Relaxed surfaces of SrGa2Ge2 (P-3m1)

Miller indices refer to the conventional cell with roughly a = 4.2 Å, c = 7.4 Å. A slab's termination, or an adsorbate's site, needn't be the most stable one. Unless it was free, the lattice is the bulk crystal's, which may come from another functional.

A (0001) slab (4 Ga, 4 Ge and 2 Sr atoms), relaxed in RPBE:
10
Lattice="4.3552 0 0 -2.1776 3.7717 0 0 0 28.51" pbc="T T F"
Ga 0 2.514 7.765
Ge 2.178 1.257 8.157
Sr 0 0 10.457
Ge 0 2.514 12.523
Ga 2.178 1.257 13.24
Ga 0 2.514 15.27
Ge 2.178 1.257 15.987
Sr 0 0 18.053
Ge 0 2.514 20.353
Ga 2.178 1.257 20.745

A (0001) slab with O added as an adsorbate (12 Ga, 12 Ge, 1 O and 6 Sr atoms), relaxed in RPBE with the first 15 atoms held:
31
Lattice="0 7.5435 0 -6.5328 3.7717 0 0 0 28.51" pbc="T T F"
Ga -4.355 2.514 6.515
Ga 0 2.514 6.515
Ga -2.178 6.286 6.515
Ge -2.178 1.257 6.907
Ge -4.355 5.029 6.907
Ge 0 5.029 6.907
Sr 0 0 9.207
Sr -2.178 3.772 9.207
Sr -4.355 7.543 9.207
Ge -4.355 2.514 11.273
Ge 0 2.514 11.273
Ge -2.178 6.286 11.273
Ga -2.178 1.257 11.99
Ga -4.355 5.029 11.99
Ga 0 5.029 11.99
Ga -4.039 2.507 14.011
Ga -6.168 6.304 14.012
Ga -1.862 6.28 14.01
Ge -1.8 1.271 14.673
Ge -6.218 8.819 14.749
Ge -4.004 4.987 14.75
Sr -3.984 7.57 16.594
Sr -1.815 3.665 16.959
Sr -6.28 3.855 16.957
O -0.813 1.851 18.367
Ge -5.772 6.538 19.067
Ge -4.174 2.518 19.173
Ge -1.922 6.16 19.173
Ga -2.211 8.593 19.501
Ga -3.994 4.95 19.773
Ga -6.26 8.871 19.775

A (0001) slab with O added as an adsorbate (12 Ga, 12 Ge, 1 O and 6 Sr atoms), relaxed in RPBE with the first 15 atoms held:
31
Lattice="0 7.5435 0 -6.5328 3.7717 0 0 0 28.51" pbc="T T F"
Ga -4.355 2.514 6.515
Ga 0 2.514 6.515
Ga -2.178 6.286 6.515
Ge -2.178 1.257 6.907
Ge -4.355 5.029 6.907
Ge 0 5.029 6.907
Sr 0 0 9.207
Sr -2.178 3.772 9.207
Sr -4.355 7.543 9.207
Ge -4.355 2.514 11.273
Ge 0 2.514 11.273
Ge -2.178 6.286 11.273
Ga -2.178 1.257 11.99
Ga -4.355 5.029 11.99
Ga 0 5.029 11.99
Ga -0.053 2.545 14.097
Ga -2.125 6.317 14.097
Ga -4.355 9.997 14.097
Ge -4.355 5.029 14.51
Ge -2.178 1.257 14.857
Ge 0 5.029 14.857
Sr -6.392 3.853 17.073
Sr -2.319 3.853 17.073
Sr -4.355 7.381 17.073
O -4.355 5.029 17.459
Ga -4.355 5.029 19.525
Ge -0.063 2.551 19.593
Ge -2.115 6.322 19.593
Ge -4.355 9.986 19.593
Ga -2.178 1.257 19.865
Ga 0 5.029 19.865

A (0001) slab (12 Ga, 12 Ge and 6 Sr atoms), relaxed in RPBE with the first 15 atoms held:
30
Lattice="0 7.5435 0 -6.5328 3.7717 0 0 0 28.51" pbc="T T F"
Ga -4.355 2.514 6.515
Ga 0 2.514 6.515
Ga -2.178 6.286 6.515
Ge -2.178 1.257 6.907
Ge -4.355 5.029 6.907
Ge 0 5.029 6.907
Sr 0 0 9.207
Sr -2.178 3.772 9.207
Sr -4.355 7.543 9.207
Ge -4.355 2.514 11.273
Ge 0 2.514 11.273
Ge -2.178 6.286 11.273
Ga -2.178 1.257 11.99
Ga -4.355 5.029 11.99
Ga 0 5.029 11.99
Ga -4.14 2.475 14.012
Ga -6.318 6.247 14.012
Ga -1.963 6.247 14.011
Ge -1.953 1.212 14.733
Ge -4.131 4.985 14.732
Ge -6.308 8.755 14.732
Sr -6.34 3.727 16.799
Sr -1.986 3.729 16.798
Sr -4.164 7.499 16.805
Ge -4.167 2.471 19.089
Ge -6.347 6.242 19.089
Ge -1.99 6.243 19.09
Ga -1.992 1.213 19.491
Ga -4.169 4.986 19.484
Ga -6.345 8.756 19.484
